Relaxed structures: P63/mmc Mg(0001) on I4/mmm ZrH2(112)

10 cells of Mg(0001) on 5 of ZrH2(112), with [14-50] along [20-1]; the film is strained by +0.5% and −3.8% in the plane and +0.8% along its normal. The learned potential PET-MAD placed the film on the substrate, for up to three pairs of terminations. DFT then relaxed up to 6 Å on each side of the interface, with the rest of the substrate held and the rest of the film rigid, and the same atoms of each slab alone.

The interface (H70Mg50Zr35), relaxed in r2SCAN+rVV10:
155
Lattice="-6.6601 4.9611 0 -3.33 -9.9221 0 0 0 38.4" pbc="T T F"
H -4.142 -8.737 7.595
H -7.47 -6.147 7.593
H -4.14 -6.147 7.593
H -7.472 -3.776 7.595
H -4.142 -3.776 7.595
H -7.47 -1.186 7.593
H -4.14 -1.186 7.593
H -0.81 -1.186 7.593
H -7.472 1.185 7.595
H -4.142 1.185 7.595
Zr -9.123 -4.962 7.998
Zr -5.793 -4.962 7.998
Zr -2.462 -4.962 7.998
Zr -5.793 -0.001 7.998
Zr -2.462 -0.001 7.998
Zr -4.209 -7.442 9.293
Zr -7.539 -2.481 9.293
Zr -4.209 -2.481 9.293
Zr -0.879 -2.481 9.293
Zr -4.209 2.48 9.293
H -5.87 -6.255 9.429
H -2.54 -6.255 9.429
H -9.2 -3.667 9.432
H -5.87 -3.667 9.432
H -2.54 -3.667 9.432
H -5.87 -1.294 9.429
H -2.54 -1.294 9.429
H -5.87 1.294 9.432
H -2.54 1.294 9.432
H -5.87 3.667 9.429
H -4.323 -8.659 11.028
H -7.654 -6.225 11.028
H -4.324 -6.225 11.028
H -7.653 -3.698 11.028
H -4.323 -3.698 11.028
H -7.654 -1.263 11.028
H -4.324 -1.263 11.028
H -0.994 -1.263 11.028
H -7.653 1.263 11.028
H -4.323 1.263 11.028
Zr -9.315 -4.961 11.051
Zr -5.984 -4.961 11.051
Zr -2.654 -4.961 11.051
Zr -5.984 0 11.051
Zr -2.654 0 11.051
Zr -4.447 -7.442 12.679
H -6.112 -6.201 12.679
H -2.782 -6.201 12.679
H -9.442 -3.721 12.679
H -6.112 -3.721 12.679
H -2.782 -3.721 12.679
Zr -7.777 -2.481 12.679
Zr -4.447 -2.481 12.679
Zr -1.117 -2.481 12.679
H -6.112 -1.24 12.679
H -2.782 -1.24 12.679
H -6.112 1.24 12.679
H -2.782 1.24 12.679
Zr -4.447 2.481 12.679
H -6.112 3.721 12.679
Zr -9.537 -4.96 14.331
Zr -6.227 -4.965 14.333
Zr -2.907 -4.963 14.333
H -4.555 -3.712 14.348
H -7.877 -1.231 14.348
H -4.529 -1.232 14.342
Zr -6.216 0.002 14.332
Zr -2.863 -0.002 14.339
H -7.877 1.238 14.349
H -4.532 -8.657 14.385
H -7.864 -6.23 14.368
H -4.547 -6.229 14.388
H -7.875 -3.697 14.36
H -1.192 -1.256 14.359
H -4.527 1.235 14.354
H -2.919 -8.663 16.022
H -6.254 -6.212 16.034
H -6.281 -3.688 16.004
H -2.936 -3.691 16.007
Zr -4.618 -2.459 16.021
Zr -1.24 -2.508 16.044
Zr -7.955 -2.439 16.044
H -2.906 -1.284 15.998
H -6.27 -1.223 16.031
H -6.231 1.227 16.033
H -6.222 3.679 16.005
Zr -4.596 -7.443 16.13
H -2.956 -6.171 16.057
H -2.889 1.201 16.068
Zr -4.561 2.438 16.062
Zr -9.506 -4.974 17.635
H -4.696 -3.697 17.633
H -8.008 -1.131 17.647
H -7.9 -6.252 17.688
H -4.664 -6.132 17.739
Zr -6.355 -4.943 17.662
Zr -3.057 -4.874 17.682
H -7.952 -3.667 17.679
H -1.284 -3.723 17.703
H -1.164 -1.276 17.68
H -4.606 -1.239 17.673
Zr -2.84 -0.113 17.686
Zr -6.29 0.005 17.715
H -4.532 1.12 17.667
H -4.544 -8.767 17.755
Mg -4.966 -2.615 19.339
Mg -8.226 -2.23 19.353
Mg -4.117 2.205 19.376
Mg -7.33 2.737 19.486
Mg -4.251 -8.766 20.179
Mg -4.991 -5.711 20.338
Mg -8.019 -5.02 20.495
Mg -2.449 -4.28 20.663
Mg -3.219 -0.625 20.688
Mg -6.196 -0.071 20.712
Mg -7.084 -2.729 22.659
Mg -5.413 2.24 22.711
Mg -3.403 -6.695 22.826
Mg -1.724 -1.789 23.014
Mg -2.432 1.258 23.006
Mg -6.464 -5.707 23.139
Mg -9.454 -4.707 23.149
Mg -4.16 -3.731 23.062
Mg -4.759 -0.753 23.248
Mg -7.741 0.216 23.275
Mg -4.011 -8.446 25.694
Mg -4.677 -5.47 25.694
Mg -7.674 -4.477 25.694
Mg -2.346 -3.485 25.694
Mg -5.343 -2.493 25.694
Mg -8.34 -1.501 25.694
Mg -3.012 -0.509 25.694
Mg -6.009 0.484 25.694
Mg -3.678 2.468 25.694
Mg -6.675 3.46 25.694
Mg -3.431 -6.737 28.306
Mg -6.428 -5.745 28.306
Mg -9.425 -4.753 28.306
Mg -4.097 -3.761 28.306
Mg -7.094 -2.768 28.306
Mg -1.766 -1.776 28.306
Mg -4.763 -0.784 28.306
Mg -7.76 0.208 28.306
Mg -2.431 1.2 28.306
Mg -5.429 2.193 28.306
Mg -4.011 -8.448 30.941
Mg -4.677 -5.471 30.941
Mg -7.674 -4.479 30.941
Mg -2.346 -3.487 30.941
Mg -5.343 -2.494 30.941
Mg -8.34 -1.502 30.941
Mg -3.012 -0.51 30.941
Mg -6.009 0.482 30.941
Mg -3.678 2.467 30.941
Mg -6.675 3.459 30.941

The strained slab of P63/mmc Mg(0001) alone (Mg50), relaxed in r2SCAN+rVV10:
50
Lattice="-6.6601 4.9611 0 -3.33 -9.9221 0 0 0 24" pbc="T T F"
Mg -4 -8.466 6.716
Mg -4.666 -5.49 6.716
Mg -7.663 -4.498 6.716
Mg -2.335 -3.505 6.716
Mg -5.332 -2.513 6.715
Mg -8.329 -1.521 6.716
Mg -3.001 -0.529 6.716
Mg -5.998 0.463 6.713
Mg -3.667 2.448 6.715
Mg -6.664 3.44 6.715
Mg -3.429 -6.752 9.399
Mg -6.426 -5.759 9.399
Mg -9.423 -4.767 9.399
Mg -4.095 -3.775 9.399
Mg -7.092 -2.783 9.399
Mg -1.764 -1.79 9.399
Mg -4.761 -0.798 9.398
Mg -7.758 0.194 9.398
Mg -2.43 1.186 9.399
Mg -5.427 2.178 9.398
Mg -4.004 -8.47 12.002
Mg -4.67 -5.494 12.002
Mg -7.667 -4.502 12.002
Mg -2.339 -3.51 12.002
Mg -5.336 -2.517 12.002
Mg -8.333 -1.525 12.002
Mg -3.005 -0.533 12.002
Mg -6.002 0.459 12.002
Mg -3.671 2.444 12.002
Mg -6.668 3.436 12.002
Mg -3.424 -6.761 14.614
Mg -6.421 -5.769 14.614
Mg -9.418 -4.777 14.614
Mg -4.09 -3.785 14.614
Mg -7.087 -2.793 14.614
Mg -1.759 -1.8 14.614
Mg -4.756 -0.808 14.614
Mg -7.753 0.184 14.614
Mg -2.425 1.176 14.614
Mg -5.422 2.168 14.614
Mg -4.004 -8.472 17.249
Mg -4.67 -5.495 17.249
Mg -7.667 -4.503 17.249
Mg -2.339 -3.511 17.249
Mg -5.336 -2.519 17.249
Mg -8.333 -1.526 17.249
Mg -3.005 -0.534 17.249
Mg -6.002 0.458 17.249
Mg -3.671 2.442 17.249
Mg -6.668 3.434 17.249
